Relaxed structures: P63/mmc Ti2InN(0001) on Fd-3m YIr2(111)

3 cells of Ti2InN(0001) on 1 of YIr2(111), with [01-10] along [10-1]; the film is strained by +0.1% and +0.1% in the plane and +0.1% along its normal. The learned potential PET-MAD placed the film on the substrate, for up to three pairs of terminations. DFT then relaxed up to 6 Å on each side of the interface, with the rest of the substrate held and the rest of the film rigid, and the same atoms of each slab alone.

The interface (6 In, 12 Ir, 6 N, 12 Ti and 6 Y atoms), relaxed in r2SCAN+rVV10:
42
Lattice="5.3129 0 0 -2.6565 4.6011 0 0 0 40.32" pbc="T T F"
Y 0.008 3.064 7.227
Ir 1.307 0.744 8.64
Ir 4.02 0.748 8.644
Ir 2.662 3.098 8.639
Y 0.004 3.067 10.368
Ir 2.66 1.532 10.76
Y -2.655 4.6 11.355
Ir 2.656 0 12.958
Ir -1.328 2.301 12.958
Ir 1.328 2.301 12.958
Y 5.307 0.003 14.623
Ir 0.005 3.064 15.116
Y 2.66 1.532 15.639
Ir -0.042 1.551 17.285
Ir 1.342 3.81 17.265
Ir -1.319 3.864 17.259
Y 2.643 1.538 18.799
Ir 0.002 0.004 19.541
Ti 1.681 0.045 21.497
Ti 4.447 1.453 21.49
Ti 1.84 3.139 21.497
N 3.544 0.019 22.646
N 0.889 1.544 22.647
N -1.777 3.081 22.65
Ti 0 3.08 23.725
Ti 0 0.016 23.789
Ti 2.656 1.547 23.75
In 1.772 0.018 26.133
In -0.884 1.552 26.133
In 1.772 3.086 26.133
Ti 0 0.013 28.488
Ti 2.657 1.547 28.488
Ti 0 3.08 28.488
N 3.542 0.013 29.588
N 0.886 1.546 29.588
N -1.771 3.08 29.588
Ti 1.772 0.01 30.696
Ti -0.884 1.544 30.696
Ti 1.772 3.078 30.696
In 0.012 0 33.154
In 2.668 1.534 33.154
In 0.012 3.068 33.154

The strained slab of P63/mmc Ti2InN(0001) alone (6 In, 6 N and 12 Ti atoms), relaxed in r2SCAN+rVV10:
24
Lattice="5.3129 0 0 -2.6565 4.6011 0 0 0 25.6" pbc="T T F"
Ti 1.768 0.019 6.97
Ti -0.888 1.553 6.969
Ti 1.769 3.087 6.97
N 3.538 0.018 8.066
N 0.881 1.551 8.066
N -1.775 3.085 8.066
Ti -0.005 0.017 9.175
Ti 2.652 1.551 9.175
Ti -0.004 3.084 9.175
In 1.768 0.022 11.559
In -0.888 1.556 11.559
In 1.768 3.09 11.559
Ti -0.004 0.017 13.915
Ti 2.653 1.551 13.915
Ti -0.004 3.084 13.915
N 3.538 0.017 15.015
N 0.882 1.55 15.015
N -1.775 3.084 15.015
Ti 1.768 0.014 16.123
Ti -0.888 1.548 16.123
Ti 1.768 3.082 16.123
In 0.008 0.004 18.581
In 2.664 1.538 18.581
In 0.008 3.072 18.581

The interface (6 In, 12 Ir, 6 N, 12 Ti and 6 Y atoms), relaxed in r2SCAN+rVV10:
42
Lattice="5.3129 0 0 -2.6565 4.6011 0 0 0 38.4" pbc="T T F"
Ir 1.322 0.755 6.77
Ir 4.009 0.752 6.768
Ir 2.66 3.083 6.764
Y 0.005 3.065 8.034
Ir 2.662 1.535 8.884
Y -2.653 4.599 9.348
Ir -1.306 2.31 10.982
Ir 1.316 2.305 10.987
Ir 0.004 4.584 10.984
Y 0 0 12.629
Ir 0.005 3.067 13.212
Y 2.659 1.534 13.621
Ir 0.001 1.499 15.332
Ir -1.357 3.853 15.322
Ir 1.365 3.857 15.328
Y 2.654 1.535 16.883
Y -0.003 3.07 17.622
Ir -2.655 4.6 18
Ti 1.683 0.045 20.067
Ti 4.448 1.434 20.066
Ti 1.861 3.135 20.063
N 0.888 1.551 21.218
N -1.749 3.069 21.216
N 0.882 4.597 21.217
Ti 0.006 0.004 22.34
Ti 2.663 1.539 22.305
Ti 0.007 3.072 22.304
In 1.778 0.006 24.695
In -0.878 1.54 24.695
In 1.778 3.074 24.695
Ti 0.006 0.001 27.05
Ti 2.663 1.535 27.05
Ti 0.006 3.069 27.05
N 3.548 0.001 28.15
N 0.892 1.535 28.15
N -1.765 3.068 28.15
Ti -0.878 1.532 29.258
Ti 1.778 3.066 29.258
Ti -0.878 4.6 29.258
In 2.674 1.522 31.716
In 0.018 3.056 31.716
In -2.639 4.59 31.716

The interface (6 In, 12 Ir, 6 N, 12 Ti and 6 Y atoms), relaxed in r2SCAN+rVV10:
42
Lattice="5.3129 0 0 -2.6565 4.6011 0 0 0 40.32" pbc="T T F"
Y 0.008 3.064 7.24
Ir 1.307 0.744 8.653
Ir 4.02 0.748 8.657
Ir 2.662 3.098 8.652
Y 0.004 3.067 10.381
Ir 2.66 1.532 10.773
Y -2.655 4.6 11.368
Ir 2.656 0 12.971
Ir -1.328 2.301 12.971
Ir 1.328 2.301 12.971
Y -0.003 0.005 14.648
Ir 0.005 3.068 15.122
Y 2.659 1.535 15.683
Ir -0.013 1.548 17.295
Ir -1.323 3.835 17.295
Ir 1.308 3.831 17.302
Y 2.646 1.538 18.901
Ir 2.658 4.598 19.443
In -0.84 1.531 21.578
In 1.754 3.109 21.582
In -0.91 4.568 21.582
Ti 0.001 0.004 24.03
Ti 2.658 1.537 23.97
Ti 0.002 3.071 23.953
N 3.534 0.004 25.094
N 0.89 1.543 25.095
N -1.766 3.065 25.094
Ti -0.889 1.543 26.198
Ti 1.764 3.063 26.198
Ti -0.879 4.6 26.198
In 0 0.004 28.573
In 2.657 1.538 28.573
In 0 3.071 28.573
Ti 1.769 0.001 30.933
Ti 4.425 1.535 30.933
Ti 1.769 3.069 30.933
N 3.539 0.002 32.014
N 0.883 1.536 32.014
N 3.539 3.069 32.014
Ti 2.654 1.532 33.113
Ti -0.002 3.066 33.113
Ti 2.654 4.599 33.113

The strained slab of P63/mmc Ti2InN(0001) alone (6 In, 6 N and 12 Ti atoms), relaxed in r2SCAN+rVV10:
24
Lattice="5.3129 0 0 -2.6565 4.6011 0 0 0 25.6" pbc="T T F"
In 1.775 0.018 7.009
In -0.882 1.552 7.009
In 1.775 3.085 7.009
Ti -0.002 0.009 9.425
Ti 2.655 1.543 9.425
Ti -0.002 3.076 9.425
N 3.54 0.008 10.559
N 0.883 1.542 10.559
N -1.773 3.076 10.559
Ti 1.767 0.006 11.665
Ti -0.889 1.54 11.665
Ti 1.767 3.073 11.665
In -0.002 0.009 14.038
In 2.655 1.543 14.038
In -0.002 3.076 14.038
Ti 1.767 0.006 16.398
Ti -0.889 1.54 16.398
Ti 1.767 3.074 16.398
N 3.537 0.007 17.48
N 0.881 1.541 17.48
N 3.537 3.074 17.48
Ti 5.309 0.003 18.578
Ti 2.652 1.537 18.578
Ti -0.004 3.071 18.578
